Relaxed structures: Nb8Sn3AuC4

Hydrostatic pressure was applied to Nb8Sn3AuC4. The atoms and the lattice relaxed at each pressure.

Nb8Sn3AuC4 (Imm2), relaxed in r2SCAN+SOC:
{"group": "Imm2", "cell": {"a": 3.223, "b": 27.901, "c": 5.567}, "sites": [["Au", "2a", 0, 0, 0.3422], ["C", "4d", 0, 0.1236, 0.9994], ["C", "4d", 0, 0.3754, 0.0006], ["Nb", "4d", 0, 0.0835, 0.6652], ["Nb", "4d", 0, 0.1663, 0.3315], ["Nb", "4d", 0, 0.3332, 0.3349], ["Nb", "4d", 0, 0.4171, 0.6696], ["Sn", "2b", 0, 0.5, 0.3223], ["Sn", "4d", 0, 0.2499, 0.6665]]}

Nb8Sn3AuC4 (Imm2), at 1.5 GPa, relaxed in r2SCAN:
{"group": "Imm2", "cell": {"a": 3.213, "b": 27.869, "c": 5.551}, "sites": [["Au", "2a", 0, 0, 0.3403], ["C", "4d", 0, 0.1237, 0.9992], ["C", "4d", 0, 0.3754, 0.0009], ["Nb", "4d", 0, 0.0834, 0.6654], ["Nb", "4d", 0, 0.1665, 0.3316], ["Nb", "4d", 0, 0.3331, 0.3348], ["Nb", "4d", 0, 0.417, 0.6694], ["Sn", "2b", 0, 0.5, 0.324], ["Sn", "4d", 0, 0.2499, 0.6666]]}

Nb8Sn3AuC4 (Imm2), at 1.5 GPa, relaxed in PBEsol:
{"group": "Imm2", "cell": {"a": 3.184, "b": 27.767, "c": 5.499}, "sites": [["Au", "2a", 0, 0, 0.3398], ["C", "4d", 0, 0.1238, 0.9994], ["C", "4d", 0, 0.3754, 0.0006], ["Nb", "4d", 0, 0.0833, 0.6651], ["Nb", "4d", 0, 0.1665, 0.3319], ["Nb", "4d", 0, 0.3332, 0.3348], ["Nb", "4d", 0, 0.4172, 0.6692], ["Sn", "2b", 0, 0.5, 0.3246], ["Sn", "4d", 0, 0.2499, 0.6668]]}

Nb8Sn3AuC4 (Imm2), at 1.5 GPa, relaxed in r2SCAN+SOC:
{"group": "Imm2", "cell": {"a": 3.214, "b": 27.837, "c": 5.55}, "sites": [["Au", "2a", 0, 0, 0.3419], ["C", "4d", 0, 0.1236, 0.9994], ["C", "4d", 0, 0.3754, 0.0006], ["Nb", "4d", 0, 0.0834, 0.6652], ["Nb", "4d", 0, 0.1665, 0.3315], ["Nb", "4d", 0, 0.3331, 0.3349], ["Nb", "4d", 0, 0.4172, 0.6695], ["Sn", "2b", 0, 0.5, 0.3228], ["Sn", "4d", 0, 0.2499, 0.6666]]}

Nb8Sn3AuC4 (Imm2), at 1.5 GPa, relaxed in HSE06:
{"group": "Imm2", "cell": {"a": 3.195, "b": 27.796, "c": 5.521}, "sites": [["Au", "2a", 0, 0, 0.3409], ["C", "4d", 0, 0.124, 0.9988], ["C", "4d", 0, 0.3752, 0.001], ["Nb", "4d", 0, 0.0838, 0.6656], ["Nb", "4d", 0, 0.1663, 0.3319], ["Nb", "4d", 0, 0.3331, 0.3345], ["Nb", "4d", 0, 0.4163, 0.6688], ["Sn", "2b", 0, 0.5, 0.3253], ["Sn", "4d", 0, 0.2499, 0.6663]]}

Nb8Sn3AuC4 (Imm2), at 3 GPa, relaxed in r2SCAN:
{"group": "Imm2", "cell": {"a": 3.204, "b": 27.808, "c": 5.535}, "sites": [["Au", "2a", 0, 0, 0.3399], ["C", "4d", 0, 0.1238, 0.9991], ["C", "4d", 0, 0.3754, 0.0009], ["Nb", "4d", 0, 0.0833, 0.6654], ["Nb", "4d", 0, 0.1667, 0.3316], ["Nb", "4d", 0, 0.3329, 0.3348], ["Nb", "4d", 0, 0.4171, 0.6694], ["Sn", "2b", 0, 0.5, 0.3245], ["Sn", "4d", 0, 0.2499, 0.6666]]}

Nb8Sn3AuC4 (Imm2), at 3 GPa, relaxed in PBEsol:
{"group": "Imm2", "cell": {"a": 3.176, "b": 27.704, "c": 5.484}, "sites": [["Au", "2a", 0, 0, 0.3395], ["C", "4d", 0, 0.1238, 0.9993], ["C", "4d", 0, 0.3754, 0.0006], ["Nb", "4d", 0, 0.0832, 0.6651], ["Nb", "4d", 0, 0.1667, 0.3319], ["Nb", "4d", 0, 0.333, 0.3348], ["Nb", "4d", 0, 0.4173, 0.6691], ["Sn", "2b", 0, 0.5, 0.325], ["Sn", "4d", 0, 0.2499, 0.6668]]}

Nb8Sn3AuC4 (Imm2), at 3 GPa, relaxed in r2SCAN+SOC:
{"group": "Imm2", "cell": {"a": 3.204, "b": 27.778, "c": 5.534}, "sites": [["Au", "2a", 0, 0, 0.3415], ["C", "4d", 0, 0.1237, 0.9994], ["C", "4d", 0, 0.3754, 0.0006], ["Nb", "4d", 0, 0.0833, 0.6651], ["Nb", "4d", 0, 0.1667, 0.3315], ["Nb", "4d", 0, 0.3329, 0.3349], ["Nb", "4d", 0, 0.4173, 0.6694], ["Sn", "2b", 0, 0.5, 0.3234], ["Sn", "4d", 0, 0.2499, 0.6667]]}

Nb8Sn3AuC4 (Imm2), at 3 GPa, relaxed in HSE06:
{"group": "Imm2", "cell": {"a": 3.187, "b": 27.728, "c": 5.506}, "sites": [["Au", "2a", 0, 0, 0.3406], ["C", "4d", 0, 0.124, 0.9988], ["C", "4d", 0, 0.3752, 0.001], ["Nb", "4d", 0, 0.0837, 0.6656], ["Nb", "4d", 0, 0.1665, 0.3319], ["Nb", "4d", 0, 0.333, 0.3345], ["Nb", "4d", 0, 0.4164, 0.6687], ["Sn", "2b", 0, 0.5, 0.3256], ["Sn", "4d", 0, 0.2499, 0.6664]]}

Nb8Sn3AuC4 (Imm2), at 6 GPa, relaxed in r2SCAN:
{"group": "Imm2", "cell": {"a": 3.186, "b": 27.699, "c": 5.503}, "sites": [["Au", "2a", 0, 0, 0.3394], ["C", "4d", 0, 0.1238, 0.9991], ["C", "4d", 0, 0.3753, 0.0009], ["Nb", "4d", 0, 0.0831, 0.6653], ["Nb", "4d", 0, 0.167, 0.3316], ["Nb", "4d", 0, 0.3326, 0.3348], ["Nb", "4d", 0, 0.4173, 0.6692], ["Sn", "2b", 0, 0.5, 0.3254], ["Sn", "4d", 0, 0.2499, 0.6667]]}

Nb8Sn3AuC4 (Imm2), at 6 GPa, relaxed in PBEsol:
{"group": "Imm2", "cell": {"a": 3.159, "b": 27.589, "c": 5.455}, "sites": [["Au", "2a", 0, 0, 0.339], ["C", "4d", 0, 0.1239, 0.9993], ["C", "4d", 0, 0.3753, 0.0006], ["Nb", "4d", 0, 0.083, 0.665], ["Nb", "4d", 0, 0.167, 0.3319], ["Nb", "4d", 0, 0.3327, 0.3348], ["Nb", "4d", 0, 0.4175, 0.6691], ["Sn", "2b", 0, 0.5, 0.3257], ["Sn", "4d", 0, 0.2499, 0.6669]]}

Nb8Sn3AuC4 (Imm2), at 6 GPa, relaxed in r2SCAN+SOC:
{"group": "Imm2", "cell": {"a": 3.186, "b": 27.67, "c": 5.503}, "sites": [["Au", "2a", 0, 0, 0.6592], ["C", "4d", 0, 0.1237, 0.0007], ["C", "4d", 0, 0.3754, 0.9994], ["Nb", "4d", 0, 0.0831, 0.3349], ["Nb", "4d", 0, 0.167, 0.6685], ["Nb", "4d", 0, 0.3327, 0.6651], ["Nb", "4d", 0, 0.4175, 0.3307], ["Sn", "2b", 0, 0.5, 0.6757], ["Sn", "4d", 0, 0.2499, 0.3333]]}

Nb8Sn3AuC4 (Imm2), at 6 GPa, relaxed in HSE06:
{"group": "Imm2", "cell": {"a": 3.17, "b": 27.609, "c": 5.477}, "sites": [["Au", "2a", 0, 0, 0.3401], ["C", "4d", 0, 0.1241, 0.9987], ["C", "4d", 0, 0.3752, 0.001], ["Nb", "4d", 0, 0.0835, 0.6655], ["Nb", "4d", 0, 0.1669, 0.3318], ["Nb", "4d", 0, 0.3327, 0.3345], ["Nb", "4d", 0, 0.4166, 0.6686], ["Sn", "2b", 0, 0.5, 0.3264], ["Sn", "4d", 0, 0.2499, 0.6665]]}
